Relaxed surfaces of VS4 (C2/c)

Miller indices refer to the conventional cell with roughly a = 12.7 Å, b = 10.4 Å, c = 6.8 Å, beta = 110.8°. A slab's termination, or an adsorbate's site, needn't be the most stable one. Unless it was free, the lattice is the bulk crystal's, which may come from another functional.

A (10-1) slab (64 S and 16 V atoms), relaxed in r2SCAN+rVV10:
80
Lattice="12.173 0 0 0 10.3445 0 0 0 28.206" pbc="T T F"
S 9.546 2.078 7.275
S 3.459 3.094 7.275
S 0.511 1.563 7.499
S 6.414 1.59 7.495
S 0.328 3.583 7.495
S 6.597 3.609 7.499
S 9.54 0.716 8.768
S 3.453 4.456 8.768
V 1.954 2.575 9.09
V 4.971 2.591 9.091
V 8.041 2.598 9.09
V 11.057 2.581 9.091
S 3.479 0.7 9.401
S 9.566 4.473 9.401
S 3.926 7.278 10.598
S 10.012 8.238 10.598
S 0.319 1.57 10.698
S 6.605 1.582 10.691
S 0.519 3.59 10.691
S 6.405 3.602 10.698
S 7.064 6.733 10.807
S 0.787 6.761 10.811
S 0.977 8.784 10.807
S 6.874 8.756 10.811
S 3.463 2.061 10.901
S 9.55 3.111 10.901
S 3.906 5.879 12.064
S 9.992 9.637 12.064
V 5.439 7.742 12.411
V 8.504 7.748 12.409
V 2.417 7.768 12.409
V 11.526 7.775 12.411
S 10.04 5.889 12.755
S 3.954 9.628 12.755
S 10.729 2.105 13.976
S 4.642 3.067 13.976
S 6.888 6.736 14.009
S 0.974 6.758 14.003
S 0.801 8.78 14.009
S 7.061 8.759 14.003
S 1.687 1.564 14.197
S 7.6 1.585 14.203
S 1.514 3.587 14.203
S 7.773 3.608 14.197
S 10.019 7.278 14.23
S 3.932 8.239 14.23
S 10.707 0.717 15.451
S 4.621 4.455 15.451
V 0.071 2.576 15.797
V 3.135 2.57 15.795
V 6.157 2.596 15.797
V 9.221 2.603 15.795
S 4.669 0.707 16.142
S 10.755 4.465 16.142
S 5.111 7.233 17.305
S 11.198 8.283 17.305
S 1.511 1.56 17.398
S 7.787 1.589 17.395
S 1.701 3.583 17.395
S 7.597 3.612 17.398
S 8.256 6.743 17.508
S 1.969 6.754 17.515
S 2.169 8.774 17.508
S 8.055 8.762 17.515
S 4.649 2.106 17.607
S 10.735 3.066 17.607
S 5.095 5.872 18.805
S 11.182 9.645 18.805
V 6.62 7.747 19.116
V 0.534 7.77 19.116
V 3.603 7.764 19.115
V 9.69 7.753 19.115
S 11.208 5.889 19.438
S 5.121 9.628 19.438
S 8.064 6.735 20.707
S 2.16 6.762 20.711
S 1.977 8.781 20.707
S 8.247 8.755 20.711
S 11.201 7.25 20.931
S 5.115 8.267 20.931

A (10-1) slab with CO added as an adsorbate (1 C, 1 O, 64 S and 16 V atoms), relaxed in r2SCAN+rVV10 with the first 40 atoms held:
82
Lattice="0 10.3445 0 -12.173 0 0 0 0 28.206" pbc="T T F"
S -2.627 2.078 6.025
S -8.714 3.094 6.025
S -11.662 1.563 6.249
S -5.759 1.59 6.245
S -11.845 3.583 6.245
S -5.576 3.609 6.249
S -2.633 0.716 7.518
S -8.72 4.456 7.518
V -10.219 2.575 7.84
V -7.202 2.591 7.841
V -4.132 2.598 7.84
V -1.115 2.581 7.841
S -8.694 0.7 8.151
S -2.607 4.473 8.151
S -8.247 7.278 9.348
S -2.161 8.238 9.348
S -11.854 1.57 9.448
S -5.567 1.582 9.441
S -11.654 3.59 9.441
S -5.768 3.602 9.448
S -5.109 6.733 9.557
S -11.386 6.761 9.561
S -11.196 8.784 9.557
S -5.299 8.756 9.561
S -8.71 2.061 9.651
S -2.623 3.111 9.651
S -8.267 5.879 10.814
S -2.181 9.637 10.814
V -6.733 7.742 11.161
V -3.669 7.748 11.159
V -9.756 7.768 11.159
V -0.647 7.775 11.161
S -2.133 5.889 11.505
S -8.219 9.628 11.505
S -1.444 2.105 12.726
S -7.531 3.067 12.726
S -5.285 6.736 12.759
S -11.199 6.758 12.753
S -11.372 8.78 12.759
S -5.112 8.759 12.753
S -10.486 1.564 12.947
S -4.4 3.608 12.947
S -4.573 1.585 12.953
S -10.659 3.587 12.953
S -2.154 7.278 12.98
S -8.241 8.239 12.98
S -1.466 0.717 14.201
S -7.552 4.455 14.201
V -12.102 2.576 14.547
V -9.038 2.57 14.545
V -6.016 2.596 14.547
V -2.952 2.603 14.545
S -7.504 0.707 14.892
S -1.418 4.465 14.892
S -10.662 1.56 16.148
S -4.386 1.589 16.145
S -10.472 3.583 16.145
S -4.576 3.612 16.148
S -7.062 7.233 16.055
S -0.975 8.283 16.055
S -3.917 6.743 16.258
S -10.204 6.754 16.265
S -10.004 8.774 16.258
S -4.118 8.762 16.265
S -7.524 2.106 16.357
S -1.438 3.066 16.357
S -7.078 5.872 17.555
S -0.991 9.645 17.555
V -5.553 7.747 17.866
V -11.639 7.77 17.866
V -8.57 7.764 17.865
V -2.483 7.753 17.865
S -0.965 5.889 18.188
S -7.052 9.628 18.188
S -4.109 6.735 19.457
S -10.013 6.762 19.461
S -10.196 8.781 19.457
S -3.926 8.755 19.461
S -0.971 7.25 19.681
S -7.058 8.267 19.681
O -6.835 2.557 20.303
C -6.62 1.556 20.775

A (10-1) slab (64 S and 16 V atoms), relaxed in r2SCAN+rVV10 with the first 40 atoms held:
80
Lattice="0 10.3445 0 -12.173 0 0 0 0 28.206" pbc="T T F"
S -2.627 2.078 6.025
S -8.714 3.094 6.025
S -11.662 1.563 6.249
S -5.759 1.59 6.245
S -11.845 3.583 6.245
S -5.576 3.609 6.249
S -2.633 0.716 7.518
S -8.72 4.456 7.518
V -10.219 2.575 7.84
V -7.202 2.591 7.841
V -4.132 2.598 7.84
V -1.115 2.581 7.841
S -8.694 0.7 8.151
S -2.607 4.473 8.151
S -8.247 7.278 9.348
S -2.161 8.238 9.348
S -11.854 1.57 9.448
S -5.567 1.582 9.441
S -11.654 3.59 9.441
S -5.768 3.602 9.448
S -5.109 6.733 9.557
S -11.386 6.761 9.561
S -11.196 8.784 9.557
S -5.299 8.756 9.561
S -8.71 2.061 9.651
S -2.623 3.111 9.651
S -8.267 5.879 10.814
S -2.181 9.637 10.814
V -6.733 7.742 11.161
V -3.669 7.748 11.159
V -9.756 7.768 11.159
V -0.647 7.775 11.161
S -2.133 5.889 11.505
S -8.219 9.628 11.505
S -1.444 2.105 12.726
S -7.531 3.067 12.726
S -5.285 6.736 12.759
S -11.199 6.758 12.753
S -11.372 8.78 12.759
S -5.112 8.759 12.753
S -10.486 1.564 12.947
S -4.4 3.608 12.947
S -4.573 1.585 12.953
S -10.659 3.587 12.953
S -2.154 7.278 12.98
S -8.241 8.239 12.98
S -1.466 0.717 14.201
S -7.552 4.455 14.201
V -12.102 2.576 14.547
V -9.038 2.57 14.545
V -6.016 2.596 14.547
V -2.952 2.603 14.545
S -7.504 0.707 14.892
S -1.418 4.465 14.892
S -10.662 1.56 16.148
S -4.386 1.589 16.145
S -10.472 3.583 16.145
S -4.576 3.612 16.148
S -7.062 7.233 16.055
S -0.975 8.283 16.055
S -3.917 6.743 16.258
S -10.204 6.754 16.265
S -10.004 8.774 16.258
S -4.118 8.762 16.265
S -7.524 2.106 16.357
S -1.438 3.066 16.357
S -7.078 5.872 17.555
S -0.991 9.645 17.555
V -5.553 7.747 17.866
V -11.639 7.77 17.866
V -8.57 7.764 17.865
V -2.483 7.753 17.865
S -0.965 5.889 18.188
S -7.052 9.628 18.188
S -4.109 6.735 19.457
S -10.013 6.762 19.461
S -10.196 8.781 19.457
S -3.926 8.755 19.461
S -0.971 7.25 19.681
S -7.058 8.267 19.681

A (10-1) slab (64 S and 16 V atoms), relaxed in HSE06+D4 with the first 40 atoms held:
80
Lattice="0 10.3445 0 -12.173 0 0 0 0 28.206" pbc="T T F"
S -2.627 2.078 6.025
S -8.714 3.094 6.025
S -11.662 1.563 6.249
S -5.759 1.59 6.245
S -11.845 3.583 6.245
S -5.576 3.609 6.249
S -2.633 0.716 7.518
S -8.72 4.456 7.518
V -10.219 2.575 7.84
V -7.202 2.591 7.841
V -4.132 2.598 7.84
V -1.115 2.581 7.841
S -8.694 0.7 8.151
S -2.607 4.473 8.151
S -8.247 7.278 9.348
S -2.161 8.238 9.348
S -11.854 1.57 9.448
S -5.567 1.582 9.441
S -11.654 3.59 9.441
S -5.768 3.602 9.448
S -5.109 6.733 9.557
S -11.386 6.761 9.561
S -11.196 8.784 9.557
S -5.299 8.756 9.561
S -8.71 2.061 9.651
S -2.623 3.111 9.651
S -8.267 5.879 10.814
S -2.181 9.637 10.814
V -6.733 7.742 11.161
V -3.669 7.748 11.159
V -9.756 7.768 11.159
V -0.647 7.775 11.161
S -2.133 5.889 11.505
S -8.219 9.628 11.505
S -1.444 2.105 12.726
S -7.531 3.067 12.726
S -5.285 6.736 12.759
S -11.199 6.758 12.753
S -11.372 8.78 12.759
S -5.112 8.759 12.753
S -10.491 1.569 12.943
S -4.57 1.591 12.949
S -10.656 3.582 12.949
S -4.404 3.603 12.943
S -2.155 7.286 12.959
S -8.241 8.231 12.959
S -1.465 0.732 14.197
S -7.551 4.441 14.197
V -12.098 2.573 14.526
V -9.045 2.574 14.524
V -6.012 2.6 14.526
V -2.958 2.598 14.524
S -7.507 0.734 14.859
S -1.421 4.438 14.859
S -7.061 7.25 15.987
S -0.975 8.267 15.987
S -10.656 1.565 16.11
S -4.395 1.593 16.107
S -10.482 3.579 16.107
S -4.57 3.607 16.11
S -3.923 6.747 16.191
S -10.197 6.759 16.198
S -10.009 8.769 16.191
S -4.11 8.758 16.198
S -7.526 2.121 16.321
S -1.439 3.051 16.321
S -7.076 5.891 17.475
S -0.989 9.625 17.475
V -5.546 7.746 17.779
V -11.633 7.771 17.779
V -8.575 7.762 17.779
V -2.489 7.755 17.779
S -0.965 5.911 18.094
S -7.051 9.606 18.094
S -4.102 6.739 19.355
S -10.02 6.765 19.359
S -10.188 8.778 19.355
S -3.934 8.752 19.359
S -0.971 7.267 19.58
S -7.058 8.25 19.58

A (11-1) slab (64 S and 16 V atoms), relaxed in r2SCAN+rVV10:
80
Lattice="12.173 0 0 1.244 12.3124 0 0 0 23.9692" pbc="T T F"
S 5.674 5.613 7.281
S 11.954 5.632 7.259
S 6.49 11.788 7.259
S 12.382 11.769 7.281
S 8.81 5.058 7.362
S 3.346 11.214 7.362
S 2.096 0.859 7.869
S 2.728 4.221 7.908
S 8.805 7.015 7.869
S 9.437 10.377 7.908
S 11.765 3.924 8.34
S 6.3 10.08 8.34
S 8.218 1.217 8.423
S 5.86 3.904 8.359
S 2.753 7.373 8.423
S 12.569 10.06 8.359
V 1.218 5.628 9.155
V 4.239 5.609 9.173
V 7.309 5.61 9.166
V 10.325 5.628 9.152
V 1.844 11.766 9.166
V 4.861 11.784 9.152
V 7.926 11.784 9.155
V 10.948 11.766 9.173
S 2.703 3.86 9.899
S 9.412 10.016 9.899
S 5.058 1.185 9.962
S 11.333 1.166 9.973
S 5.868 7.322 9.973
S 11.767 7.341 9.962
S 8.194 0.868 10.417
S 8.839 4.215 10.449
S 2.73 7.024 10.417
S 3.374 10.371 10.449
S 2.113 0.019 10.958
S 11.953 5.634 11.045
S 8.821 6.176 10.958
S 6.488 11.791 11.045
S 5.684 5.619 11.063
S 12.393 11.776 11.063
S 6.489 3.072 12.906
S 12.393 3.057 12.925
S 1.024 9.228 12.906
S 6.929 9.213 12.925
S 3.352 2.515 13.011
S 10.06 8.672 13.011
S 3.334 4.476 13.52
S 10.043 10.632 13.52
S 9.443 1.667 13.553
S 3.979 7.823 13.553
S 0.406 1.35 14.007
S 6.304 1.369 13.996
S 0.84 7.525 13.996
S 7.115 7.506 14.007
S 9.47 4.831 14.07
S 4.005 10.987 14.07
V 1.847 3.063 14.817
V 4.864 3.081 14.803
V 7.934 3.082 14.797
V 10.955 3.063 14.815
V 2.469 9.238 14.797
V 5.491 9.219 14.815
V 8.556 9.219 14.817
V 11.573 9.237 14.803
S 9.42 1.318 15.546
S 3.955 7.474 15.546
S 6.313 4.787 15.61
S 12.581 4.767 15.629
S 7.117 10.923 15.629
S 13.021 10.943 15.61
S 3.368 1.676 16.1
S 9.444 4.471 16.061
S 10.077 7.833 16.1
S 3.98 10.627 16.061
S 3.363 3.633 16.607
S 10.071 9.789 16.607
S 6.499 3.078 16.688
S 12.392 3.059 16.71
S 1.035 9.234 16.688
S 6.927 9.215 16.71

A (13-1) slab (128 S and 32 V atoms), relaxed in r2SCAN+rVV10:
160
Lattice="12.173 0 0 3.7319 22.5452 0 0 0 27.3881" pbc="T T F"
S 3.287 3.249 7.262
S 11.239 14.522 7.262
S 6.439 1.715 7.428
S 12.323 1.714 7.448
S 2.218 12.988 7.428
S 8.103 12.987 7.448
S 9.39 3.81 7.558
S 5.169 15.082 7.558
S 3.293 1.295 7.776
S 11.246 12.567 7.776
S 9.38 0.826 8.698
S 5.159 12.098 8.698
S 12.521 4.544 8.923
S 6.245 4.555 8.896
S 8.3 15.816 8.923
S 14.198 15.828 8.896
V 1.79 2.659 9.081
V 4.806 2.669 9.064
V 7.871 2.67 9.07
V 10.889 2.662 9.087
V 3.65 13.943 9.07
V 6.668 13.935 9.087
V 9.742 13.931 9.081
V 12.758 13.941 9.064
S 0.345 0.775 9.236
S 6.241 0.785 9.22
S 8.298 12.047 9.236
S 2.02 12.057 9.22
S 9.386 4.518 9.451
S 5.166 15.79 9.451
S 4.605 9.17 10.341
S 12.557 20.443 10.341
S 3.299 4.036 10.367
S 11.252 15.308 10.367
S 1.482 7.65 10.531
S 7.75 7.668 10.498
S 3.53 18.94 10.498
S 9.434 18.923 10.531
S 9.36 1.515 10.6
S 10.725 9.751 10.632
S 5.14 12.788 10.6
S 6.505 21.023 10.632
S 6.429 3.633 10.692
S 12.339 3.613 10.714
S 8.118 14.885 10.714
S 14.381 14.905 10.692
S 3.319 2.08 10.887
S 4.609 7.217 10.867
S 11.271 13.352 10.887
S 12.561 18.49 10.867
S 10.7 6.759 11.768
S 6.479 18.031 11.768
S 7.563 10.494 11.988
S 13.842 10.478 12.005
S 9.622 21.751 12.005
S 15.516 21.767 11.988
V 6.126 8.603 12.142
V 9.191 8.607 12.14
V 4.971 19.88 12.14
V 14.078 19.876 12.142
V 3.11 8.593 12.165
V 12.212 8.598 12.165
V 7.992 19.87 12.165
V 11.062 19.866 12.165
S 1.659 6.715 12.322
S 7.572 6.723 12.285
S 3.352 17.996 12.285
S 9.612 17.988 12.322
S 10.704 10.446 12.534
S 6.483 21.719 12.534
S 10.02 3.847 13.419
S 4.621 9.974 13.439
S 5.8 15.12 13.419
S 12.574 21.247 13.439
S 1.006 2.316 13.588
S 6.908 2.313 13.611
S 2.687 13.586 13.611
S 8.959 13.589 13.588
S 3.984 4.414 13.717
S 10.677 7.452 13.671
S 11.937 15.687 13.717
S 6.456 18.724 13.671
S 13.655 9.549 13.8
S 7.753 9.553 13.777
S 3.533 20.825 13.777
S 9.434 20.822 13.8
S 10.039 1.892 13.949
S 5.819 13.164 13.949
S 4.641 8.019 13.969
S 12.593 19.291 13.969
S 3.957 1.42 14.854
S 11.909 12.692 14.854
S 7.089 5.143 15.103
S 13.002 5.151 15.067
S 2.868 16.415 15.103
S 8.781 16.423 15.067
V 2.449 3.268 15.223
V 5.47 3.259 15.248
V 8.535 3.263 15.246
V 11.551 3.273 15.224
V 4.315 14.535 15.246
V 7.33 14.545 15.224
V 10.401 14.541 15.223
V 13.422 14.531 15.248
S 0.818 1.388 15.383
S 7.098 1.371 15.4
S 2.877 12.644 15.4
S 8.771 12.66 15.383
S 3.961 5.107 15.62
S 11.913 16.38 15.62
S 10.052 4.649 16.521
S 11.342 9.786 16.501
S 5.832 15.921 16.521
S 7.121 21.059 16.501
S 8.232 8.233 16.696
S 2.322 8.253 16.674
S 4.012 19.506 16.696
S 10.275 19.526 16.674
S 3.936 2.115 16.756
S 5.301 10.351 16.788
S 11.888 13.388 16.756
S 13.253 21.623 16.788
S 1.006 4.215 16.857
S 6.911 4.198 16.89
S 2.69 15.471 16.89
S 8.959 15.488 16.857
S 10.056 2.696 17.047
S 11.362 7.83 17.021
S 5.836 13.968 17.047
S 7.141 19.103 17.021
S 5.275 7.348 17.937
S 13.227 18.621 17.937
S 2.143 11.091 18.152
S 8.42 11.081 18.168
S 4.2 22.354 18.168
S 10.095 22.364 18.152
V 3.772 9.203 18.301
V 6.79 9.196 18.318
V 9.855 9.197 18.324
V 12.871 9.207 18.307
V 5.635 20.47 18.324
V 8.651 20.48 18.307
V 11.725 20.476 18.301
V 14.742 20.468 18.318
S 2.14 7.322 18.465
S 8.416 7.311 18.492
S 4.195 18.583 18.492
S 10.092 18.595 18.465
S 5.281 11.04 18.69
S 13.233 22.313 18.69
S 11.368 10.571 19.612
S 7.147 21.844 19.612
S 5.271 8.056 19.83
S 13.224 19.329 19.83
S 2.337 10.152 19.94
S 10.29 21.424 19.94
S 8.222 10.151 19.96
S 4.001 21.423 19.96
S 11.374 8.617 20.126
S 7.154 19.889 20.126

A (010) slab (32 S and 8 V atoms), relaxed in r2SCAN+rVV10:
40
Lattice="6.7922 0 0 -2.2294 11.9671 0 0 0 23.4829" pbc="T T F"
S 4.235 2.943 7.259
S 3.724 9.024 7.259
S 6.646 0.387 8.111
S 2.395 5.784 8.136
S 5.564 6.183 8.136
S 1.312 11.58 8.111
S 2.752 2.664 8.605
S -1.586 9.303 8.605
V 4.812 1.508 9.128
V 4.26 4.471 9.146
V 3.698 7.496 9.146
V 3.147 10.459 9.128
S -0.475 3.32 9.661
S 1.642 8.647 9.661
S 6.683 0.203 10.13
S 1.275 11.764 10.13
S 2.426 5.599 10.155
S 5.533 6.368 10.155
S 4.844 3.028 11.019
S 3.115 8.939 11.019
S 1.448 3.028 12.464
S -0.281 8.939 12.464
S -0.97 5.599 13.328
S 2.137 6.368 13.328
S 3.288 0.203 13.353
S -2.121 11.764 13.353
S 2.921 3.32 13.822
S 5.037 8.647 13.822
V 0.864 4.471 14.337
V 0.302 7.496 14.337
V 1.416 1.508 14.355
V -0.249 10.459 14.355
S 6.148 2.664 14.878
S 1.811 9.303 14.877
S -1.001 5.784 15.347
S 2.168 6.183 15.347
S 3.25 0.387 15.372
S -2.083 11.58 15.372
S 0.839 2.943 16.224
S 0.327 9.024 16.223
